Relaxed point defects in Tc9Ge10Al8 (I4mm)

Each is one defect in a periodic cell, named by the atoms that it adds and removes. Nearby atoms may have rearranged, and its site needn't be the most stable one. Unless it was free, the lattice is the bulk crystal's, which may come from another functional.

One interstitial H atom (Al16Ge20HTc18), relaxed in PBEsol with the lattice free:
55
Lattice="0 0.0004 -8.1498 -9.6805 0 0 0 9.6581 -0.0005" pbc="T T T"
Ge -8.039 1.632 -6.906
Ge -4.838 1.619 -6.907
Ge -1.636 1.632 -6.906
Ge -8.072 4.805 -6.925
Ge -1.604 4.805 -6.925
Ge -4.838 8.045 -6.912
Ge -8.06 8.054 -6.926
Ge -1.616 8.054 -6.926
Ge -4.838 4.827 -6.843
Ge -9.678 0.009 -5.462
Al -6.435 0.002 -5.486
Al -3.241 0.002 -5.486
Al -9.678 3.23 -5.479
Al -6.456 3.216 -5.471
Al -3.22 3.216 -5.471
Al -9.678 6.42 -5.487
Al -6.603 6.443 -5.507
Al -3.073 6.443 -5.507
H -4.838 6.436 -4.88
Tc -8.084 1.591 -4.122
Tc -4.838 1.612 -4.107
Tc -1.592 1.591 -4.122
Tc -8.068 4.824 -4.098
Tc -4.838 4.826 -4.089
Tc -1.608 4.824 -4.098
Tc -4.838 8.047 -4.111
Tc -8.091 8.074 -4.119
Tc -1.585 8.074 -4.119
Ge -9.678 0.01 -2.759
Ge -6.464 0.005 -2.829
Ge -3.212 0.005 -2.829
Ge -9.678 3.203 -2.826
Ge -6.476 3.193 -2.828
Ge -3.2 3.193 -2.828
Ge -9.678 6.447 -2.826
Ge -6.499 6.461 -2.809
Ge -3.176 6.461 -2.809
Al -8.057 1.613 -1.392
Al -4.838 1.592 -1.41
Al -1.618 1.613 -1.392
Al -8.087 4.822 -1.409
Ge -4.838 4.832 -1.388
Al -1.589 4.822 -1.409
Al -8.067 8.054 -1.395
Al -4.838 8.066 -1.408
Al -1.609 8.054 -1.395
Tc -6.428 3.239 -0.052
Tc -3.247 3.239 -0.052
Tc -9.678 0.008 -0.011
Tc -6.451 0.001 -0.031
Tc -3.225 0.001 -0.031
Tc -9.678 3.211 -0.03
Tc -9.678 6.441 -0.033
Tc -6.434 6.421 -0.043
Tc -3.241 6.421 -0.043
